Relaxed structures from a DFT study of HF adsorbed on Si-terminated C54-TiSi2(111)

They can include metastable forms and reference structures, such as a clean host or a free molecule. Learned potentials proposed many of the starting structures, and made any amorphous part.

A slab (FHSi48Ti24), relaxed in rev-vdW-DF2 with the first 30 atoms held:
74
Lattice="11.8869 0 0 -3.2621 11.4608 0 0 0 22.5" pbc="T T F"
Si 0.07 2.651 6
Si 6.014 2.651 6
Si 2.945 6.471 6
Si 8.889 6.471 6
Si -0.123 10.292 6
Si 5.82 10.292 6
Si 3.042 1.896 6.934
Si 8.986 1.896 6.934
Si -0.026 5.716 6.934
Si 5.917 5.716 6.934
Si 2.849 9.536 6.934
Si 8.792 9.536 6.934
Ti 5.072 0.384 7.256
Ti 11.016 0.384 7.256
Ti 2.004 4.204 7.256
Ti 7.947 4.204 7.256
Ti -1.065 8.024 7.256
Ti 4.879 8.024 7.256
Ti -0.968 3.448 8.19
Ti 4.975 3.448 8.19
Ti 1.907 7.269 8.19
Ti 7.85 7.269 8.19
Ti -1.162 11.089 8.19
Ti 4.782 11.089 8.19
Si 1.062 1.936 8.512
Si 7.005 1.936 8.512
Si 3.937 5.757 8.512
Si 9.88 5.757 8.512
Si 0.868 9.577 8.512
Si 6.812 9.577 8.512
Si 3.998 1.21 9.459
Si 9.941 1.212 9.458
Si 0.929 5.03 9.459
Si 6.871 5.032 9.457
Si -2.139 8.851 9.458
Si 3.804 8.851 9.458
Si 2.921 3.452 9.736
Si 8.863 3.454 9.731
Si -0.148 7.272 9.735
Si 5.795 7.274 9.735
Si 2.727 11.091 9.733
Si 8.67 11.092 9.737
Si -0.049 2.7 10.54
Si 5.893 2.705 10.538
Si 2.825 6.522 10.538
Si 8.77 6.522 10.537
Si -0.243 10.342 10.537
Si 5.702 10.348 10.546
Ti 1.993 1.183 11.131
Ti 7.933 1.188 11.122
Ti -1.076 5.003 11.129
Ti 4.867 5.005 11.128
Ti 1.799 8.824 11.128
Ti 7.744 8.824 11.125
Ti 4.933 0.446 11.9
Ti 10.863 0.445 11.901
Ti 1.857 4.265 11.901
Ti 7.799 4.27 11.897
Ti -1.211 8.09 11.899
Ti 4.733 8.086 11.9
Si 9.756 2.752 12.248
Si 3.815 2.749 12.261
Si 0.74 6.57 12.26
Si 6.685 6.57 12.26
Si -2.331 10.391 12.267
Si 3.629 10.389 12.252
Si 0.199 2.602 12.901
Si 6.153 2.598 12.9
Si 3.075 6.423 12.897
Si 9.019 6.426 12.897
Si 5.977 10.201 12.907
Si 0.004 10.251 12.896
H 8.959 0.767 14.441
F 8.666 1.286 15.178

A slab (FHSi48Ti24), relaxed in rev-vdW-DF2 with the first 30 atoms held:
74
Lattice="11.8869 0 0 -3.2621 11.4608 0 0 0 22.5" pbc="T T F"
Si 0.07 2.651 6
Si 6.014 2.651 6
Si 2.945 6.471 6
Si 8.889 6.471 6
Si -0.123 10.292 6
Si 5.82 10.292 6
Si 3.042 1.896 6.934
Si 8.986 1.896 6.934
Si -0.026 5.716 6.934
Si 5.917 5.716 6.934
Si 2.849 9.536 6.934
Si 8.792 9.536 6.934
Ti 5.072 0.384 7.256
Ti 11.016 0.384 7.256
Ti 2.004 4.204 7.256
Ti 7.947 4.204 7.256
Ti -1.065 8.024 7.256
Ti 4.879 8.024 7.256
Ti -0.968 3.448 8.19
Ti 4.975 3.448 8.19
Ti 1.907 7.269 8.19
Ti 7.85 7.269 8.19
Ti -1.162 11.089 8.19
Ti 4.782 11.089 8.19
Si 1.062 1.936 8.512
Si 7.005 1.936 8.512
Si 3.937 5.757 8.512
Si 9.88 5.757 8.512
Si 0.868 9.577 8.512
Si 6.812 9.577 8.512
Si 3.998 1.212 9.457
Si 9.942 1.21 9.46
Si 0.928 5.032 9.457
Si 6.873 5.03 9.459
Si -2.14 8.851 9.458
Si 3.805 8.851 9.458
Si 2.92 3.454 9.731
Si 8.864 3.452 9.736
Si -0.148 7.274 9.735
Si 5.796 7.272 9.735
Si 2.726 11.092 9.737
Si 8.67 11.091 9.733
Si -0.051 2.706 10.538
Si 5.894 2.7 10.54
Si 2.826 6.522 10.537
Si 8.769 6.522 10.538
Si -0.242 10.348 10.546
Si 5.7 10.342 10.537
Ti 1.99 1.188 11.121
Ti 7.937 1.183 11.131
Ti -1.077 5.005 11.128
Ti 4.867 5.004 11.129
Ti 1.8 8.824 11.125
Ti 7.742 8.824 11.128
Ti 4.92 0.446 11.901
Ti 10.877 0.446 11.9
Ti 1.856 4.27 11.897
Ti 7.801 4.265 11.901
Ti -1.21 8.086 11.9
Ti 4.732 8.09 11.899
Si 3.813 2.752 12.248
Si 9.759 2.749 12.26
Si 0.742 6.57 12.26
Si 6.684 6.57 12.26
Si -2.314 10.389 12.252
Si 3.612 10.391 12.267
Si 0.21 2.598 12.9
Si 6.143 2.601 12.901
Si 3.076 6.426 12.897
Si 9.018 6.423 12.897
Si 0.035 10.201 12.907
Si 5.948 10.251 12.896
H 3.011 0.774 14.438
F 2.723 1.298 15.174

A slab (FHSi48Ti24), relaxed in rev-vdW-DF2 with the first 30 atoms held:
74
Lattice="11.8869 0 0 -3.2621 11.4608 0 0 0 22.5" pbc="T T F"
Si 0.07 2.651 6
Si 6.014 2.651 6
Si 2.945 6.471 6
Si 8.889 6.471 6
Si -0.123 10.292 6
Si 5.82 10.292 6
Si 3.042 1.896 6.934
Si 8.986 1.896 6.934
Si -0.026 5.716 6.934
Si 5.917 5.716 6.934
Si 2.849 9.536 6.934
Si 8.792 9.536 6.934
Ti 5.072 0.384 7.256
Ti 11.016 0.384 7.256
Ti 2.004 4.204 7.256
Ti 7.947 4.204 7.256
Ti -1.065 8.024 7.256
Ti 4.879 8.024 7.256
Ti -0.968 3.448 8.19
Ti 4.975 3.448 8.19
Ti 1.907 7.269 8.19
Ti 7.85 7.269 8.19
Ti -1.162 11.089 8.19
Ti 4.782 11.089 8.19
Si 1.062 1.936 8.512
Si 7.005 1.936 8.512
Si 3.937 5.757 8.512
Si 9.88 5.757 8.512
Si 0.868 9.577 8.512
Si 6.812 9.577 8.512
Si 3.996 1.212 9.458
Si 9.943 1.209 9.461
Si 0.93 5.032 9.458
Si 6.871 5.031 9.458
Si -2.139 8.85 9.457
Si 3.803 8.852 9.458
Si 2.921 3.453 9.735
Si 8.863 3.452 9.735
Si -0.148 7.273 9.733
Si 5.794 7.273 9.735
Si 2.726 11.094 9.735
Si 8.671 11.092 9.74
Si -0.049 2.704 10.535
Si 5.892 2.702 10.538
Si 2.827 6.525 10.537
Si 8.769 6.521 10.536
Si -0.243 10.344 10.536
Si 5.701 10.344 10.54
Ti 1.993 1.185 11.125
Ti 7.934 1.185 11.13
Ti -1.077 5.003 11.129
Ti 4.866 5.004 11.129
Ti 1.798 8.826 11.128
Ti 7.74 8.82 11.121
Ti 4.921 0.449 11.9
Ti 10.873 0.453 11.902
Ti 1.857 4.273 11.898
Ti 7.797 4.271 11.899
Ti -1.212 8.09 11.896
Ti 4.732 8.093 11.899
Si 3.804 2.751 12.266
Si 9.745 2.751 12.262
Si 0.739 6.573 12.259
Si 6.68 6.572 12.262
Si -2.343 10.383 12.272
Si 3.615 10.394 12.262
Si 0.186 2.632 12.897
Si 6.138 2.61 12.897
Si 3.072 6.429 12.897
Si 9.013 6.432 12.896
Si 0.001 10.245 12.895
Si 5.952 10.253 12.9
H 0.655 0.226 14.459
F 0.783 0.489 15.362

A slab (FHSi48Ti24), relaxed in rev-vdW-DF2 with the first 30 atoms held:
74
Lattice="11.8869 0 0 -3.2621 11.4608 0 0 0 22.5" pbc="T T F"
Si 0.07 2.651 6
Si 6.014 2.651 6
Si 2.945 6.471 6
Si 8.889 6.471 6
Si -0.123 10.292 6
Si 5.82 10.292 6
Si 3.042 1.896 6.934
Si 8.986 1.896 6.934
Si -0.026 5.716 6.934
Si 5.917 5.716 6.934
Si 2.849 9.536 6.934
Si 8.792 9.536 6.934
Ti 5.072 0.384 7.256
Ti 11.016 0.384 7.256
Ti 2.004 4.204 7.256
Ti 7.947 4.204 7.256
Ti -1.065 8.024 7.256
Ti 4.879 8.024 7.256
Ti -0.968 3.448 8.19
Ti 4.975 3.448 8.19
Ti 1.907 7.269 8.19
Ti 7.85 7.269 8.19
Ti -1.162 11.089 8.19
Ti 4.782 11.089 8.19
Si 1.062 1.936 8.512
Si 7.005 1.936 8.512
Si 3.937 5.757 8.512
Si 9.88 5.757 8.512
Si 0.868 9.577 8.512
Si 6.812 9.577 8.512
Si 3.996 1.211 9.458
Si 9.942 1.212 9.458
Si 0.928 5.032 9.458
Si 6.873 5.03 9.457
Si 3.806 8.85 9.461
Si -2.141 8.852 9.458
Si 2.919 3.453 9.735
Si 8.864 3.453 9.733
Si -0.149 7.273 9.735
Si 5.797 7.271 9.74
Si 2.726 11.092 9.735
Si 8.671 11.093 9.735
Si -0.048 2.705 10.537
Si 5.894 2.701 10.536
Si 2.826 6.524 10.54
Si 8.769 6.524 10.536
Si -0.245 10.342 10.538
Si 5.701 10.344 10.535
Ti 1.991 1.184 11.129
Ti 7.935 1.183 11.129
Ti -1.077 5.006 11.128
Ti 4.865 5 11.122
Ti 1.797 8.825 11.13
Ti 7.743 8.825 11.125
Ti 4.922 0.45 11.899
Ti 10.869 0.452 11.898
Ti 1.857 4.273 11.9
Ti 7.8 4.27 11.896
Ti -1.215 8.09 11.9
Ti 4.736 8.093 11.902
Si 3.805 2.752 12.262
Si 9.751 2.753 12.259
Si 0.74 6.574 12.262
Si 6.669 6.564 12.274
Si -2.333 10.391 12.266
Si 3.608 10.391 12.263
Si 0.197 2.609 12.897
Si 6.138 2.611 12.896
Si 3.077 6.433 12.9
Si 9.014 6.424 12.895
Si 0.001 10.25 12.897
Si 5.936 10.272 12.897
H 6.393 7.858 14.481
F 6.529 8.121 15.382
